Relaxed surfaces of IrMnBr6 (C2)

Miller indices refer to the conventional cell with roughly a = 6.5 Å, b = 11.0 Å, c = 6.8 Å, beta = 108.5°. A slab's termination, or an adsorbate's site, needn't be the most stable one. Unless it was free, the lattice is the bulk crystal's, which may come from another functional.

A (001) slab (12 Br, 2 Ir and 2 Mn atoms, net moment 8 μB), relaxed in r2SCAN:
16
Lattice="6.4677 0 0 -3.2189 5.6098 0 0 0 23.4212" pbc="T T F"
Br 2.8 0.873 7.161
Br -0.672 2.724 7.172
Br 2.694 4.819 7.183
Ir 4.83 0.94 8.611
Mn -1.623 4.689 8.596
Br 3.873 2.738 10.029
Br 0.518 4.818 10.026
Br 0.387 0.87 10.06
Br 4.718 0.903 13.395
Br 1.61 2.981 13.362
Br -1.494 4.638 13.392
Mn 3.765 2.824 14.825
Ir 0.541 4.703 14.81
Br -0.526 2.977 16.25
Br 2.582 4.625 16.238
Br 2.808 0.887 16.26
